Relaxed crystal structures

Rb2ScInCl6 (Fm-3m), relaxed in r2SCAN+rVV10:
{"group": "Fm-3m", "cell": {"a": 10.831}, "sites": [["Rb", "8c", 0.25, 0.25, 0.25], ["Sc", "4a", 0, 0, 0], ["In", "4b", 0.5, 0.5, 0.5], ["Cl", "24e", 0.2285, 0, 0]]}

Rb2ScInBr6 (Fm-3m), relaxed in r2SCAN+rVV10:
{"group": "Fm-3m", "cell": {"a": 11.364}, "sites": [["Rb", "8c", 0.25, 0.25, 0.25], ["Sc", "4a", 0, 0, 0], ["In", "4b", 0.5, 0.5, 0.5], ["Br", "24e", 0.2318, 0, 0]]}

Rb2LiScI6 (Fm-3m), relaxed in r2SCAN+rVV10:
{"group": "Fm-3m", "cell": {"a": 11.567}, "sites": [["Rb", "8c", 0.25, 0.25, 0.25], ["Sc", "4a", 0, 0, 0], ["Li", "4b", 0.5, 0.5, 0.5], ["I", "24e", 0.2477, 0, 0]]}

Rb2LiScI6 (I4/m), relaxed in r2SCAN+rVV10:
{"group": "I4/m", "cell": {"a": 7.945, "c": 12.073}, "sites": [["Rb", "4d", 0, 0.5, 0.25], ["Sc", "2a", 0, 0, 0], ["Li", "2b", 0, 0, 0.5], ["I", "4e", 0, 0, 0.2408], ["I", "8h", 0.1908, 0.307, 0]]}

Cs2KScBr6 (Fm-3m), relaxed in r2SCAN:
{"group": "Fm-3m", "cell": {"a": 11.505}, "sites": [["Cs", "8c", 0.25, 0.25, 0.25], ["Sc", "4a", 0, 0, 0], ["K", "4b", 0.5, 0.5, 0.5], ["Br", "24e", 0.2299, 0, 0]]}

Fr2KScBr6 (Fm-3m), relaxed in r2SCAN+rVV10:
{"group": "Fm-3m", "cell": {"a": 11.41}, "sites": [["Fr", "8c", 0.25, 0.25, 0.25], ["Sc", "4a", 0, 0, 0], ["K", "4b", 0.5, 0.5, 0.5], ["Br", "24e", 0.231, 0, 0]]}
